Relaxed structures from a DFT study of F on C's site next to P on Si's site in SiC (P63mc); 4H polytype, on the C site with 4 Si at 1.89 Å and the Si site with 4 C at 1.89 to 1.90 Å

They can include metastable forms, forms that only their symmetry keeps from distorting, and reference structures, such as a clean host or a free molecule. Many lattices were held, and may come from another functional. Learned potentials proposed many of the starting structures, and made any amorphous part.

A supercell with the defect (79 C, 1 F, 1 P and 79 Si atoms, charge +2), relaxed in r2SCAN:
160
Lattice="-6.1558 10.6622 0 7.6948 -2.6655 -10.0772 -12.3116 -5.3311 0" pbc="T T T"
Si -6.138 -5.33 -10.071
Si -3.094 -5.324 -10.064
Si -0.006 -5.33 -10.073
Si -1.543 -2.661 -10.076
Si 3.083 -0.004 -10.074
F -11.082 2.164 -8.576
C -6.104 -5.326 -8.158
C -3.089 -5.283 -8.154
C -7.693 -2.664 -8.19
C -4.616 -2.65 -8.189
C 1.538 -2.661 -8.192
C 4.612 -2.665 -8.203
C -1.534 -2.648 -8.19
C -9.249 0.012 -8.198
C -6.158 0.009 -8.19
C -3.078 0.001 -8.191
C 0.011 0.004 -8.191
C 3.102 -0.003 -8.186
C -1.546 2.644 -8.193
C -7.691 2.688 -8.195
C -4.616 2.672 -8.192
C 1.545 2.664 -8.189
C -6.167 5.338 -8.186
C -3.086 5.327 -8.191
C -0.032 5.274 -8.2
Si -0.004 -3.543 -7.558
Si -7.677 -0.901 -7.552
Si -4.613 -0.879 -7.556
Si -1.532 -0.876 -7.559
Si 1.547 -0.886 -7.558
Si -3.081 1.77 -7.557
Si 0.002 1.773 -7.558
Si 3.082 1.775 -7.554
Si -4.626 4.446 -7.554
Si -1.572 4.399 -7.558
Si -3.104 7.1 -7.559
P -4.565 -6.142 -7.49
Si -6.144 -3.528 -7.544
Si -3.072 -3.504 -7.545
Si 4.635 -0.888 -7.543
Si -9.001 1.673 -7.454
Si -6.124 1.777 -7.548
Si 1.528 4.426 -7.548
Si -7.693 4.468 -7.537
Si -0.186 6.974 -7.544
C -7.685 -6.212 -5.657
C -9.232 -3.551 -5.66
C -6.159 -3.534 -5.657
C -3.078 -3.532 -5.661
C -10.772 -0.889 -5.66
C -7.698 -0.879 -5.661
C -4.621 -0.878 -5.663
C -1.537 -0.88 -5.664
C 1.543 -0.886 -5.663
C -12.294 1.785 -5.711
C -9.225 1.786 -5.652
C -6.155 1.787 -5.659
C -3.079 1.781 -5.664
C 0.001 1.78 -5.662
C -4.617 4.447 -5.662
C -1.54 4.443 -5.665
C -10.763 4.506 -5.653
C -7.698 4.456 -5.654
C -6.155 7.114 -5.666
C -3.07 7.108 -5.67
Si -10.772 2.693 -5.059
Si -4.611 7.997 -5.05
Si -9.235 -5.326 -5.038
Si -6.166 -5.296 -5.022
Si -7.699 -2.658 -5.03
Si -4.618 -2.65 -5.032
Si -1.536 -2.656 -5.047
Si -9.237 -0.018 -5.018
Si -6.154 0.007 -5.032
Si -3.079 0.005 -5.043
Si 0.002 0.003 -5.046
Si -7.671 2.691 -5.015
Si -4.609 2.672 -5.033
Si -1.539 2.665 -5.041
Si 1.539 2.659 -5.036
Si -6.148 5.341 -5.035
Si -3.078 5.33 -5.036
Si 0.003 5.319 -5.039
Si -9.216 5.371 -5.018
Si -1.543 8.009 -5.043
C -12.312 0.004 -3.157
C -3.083 -0.002 -3.154
C -13.844 2.662 -3.16
C -10.775 2.671 -3.175
C -1.537 2.667 -3.152
C -7.702 7.987 -3.164
C -4.606 7.985 -3.167
C -9.234 -5.331 -3.145
C -10.774 -2.668 -3.142
C -7.699 -2.662 -3.143
C -4.621 -2.663 -3.147
C -9.237 0.001 -3.143
C -6.159 0.001 -3.148
C -0.002 -0.008 -3.145
C -7.694 2.668 -3.143
C -4.614 2.666 -3.145
C -12.314 5.336 -3.145
C -9.236 5.334 -3.144
C -6.153 5.329 -3.149
C -3.075 5.327 -3.148
Si -6.155 8.848 -2.571
Si -10.772 -4.444 -2.532
Si -7.696 -4.438 -2.515
Si -12.312 -1.776 -2.521
Si -9.237 -1.779 -2.508
Si -6.158 -1.775 -2.516
Si -3.08 -1.78 -2.528
Si -13.851 0.887 -2.521
Si -10.775 0.893 -2.523
Si -7.693 0.888 -2.515
Si -4.621 0.889 -2.522
Si -1.554 0.893 -2.549
Si -15.386 3.549 -2.531
Si -12.311 3.557 -2.524
Si -9.234 3.556 -2.521
Si -6.149 3.555 -2.514
Si -3.074 3.551 -2.514
Si -10.773 6.224 -2.515
Si -7.693 6.212 -2.522
Si -4.612 6.212 -2.523
C -6.162 8.831 -0.684
C -10.796 -4.459 -0.59
C -12.311 -1.776 -0.622
C -9.246 -1.785 -0.608
C -6.162 -1.779 -0.621
C -13.85 0.888 -0.627
C -10.775 0.89 -0.63
C -7.697 0.886 -0.624
C -4.62 0.886 -0.626
C -1.554 0.885 -0.633
C -15.389 3.549 -0.631
C -9.236 3.547 -0.63
C -6.149 3.549 -0.621
C -3.064 3.544 -0.609
C -12.311 3.553 -0.629
C -13.86 6.219 -0.62
C -10.776 6.217 -0.624
C -7.698 6.2 -0.63
C -4.613 6.212 -0.624
C -9.238 8.876 -0.63
Si -0.039 -0.055 -0.268
Si -15.383 -0.004 -0.002
Si -12.311 0.008 -0.001
Si -6.161 -0.002 -0.003
Si -3.099 -0.013 -0.021
Si -13.845 2.663 -0.006
Si -10.773 2.665 -0.002
Si -7.693 2.663 -0.002
Si -15.386 5.318 -0.012
Si -12.314 5.329 -0.004
Si -9.241 5.318 -0.005
Si -6.154 5.323 -0.001
Si -10.783 7.99 -0.003
Si -7.716 7.962 -0.026
Si -4.609 7.985 -0.026
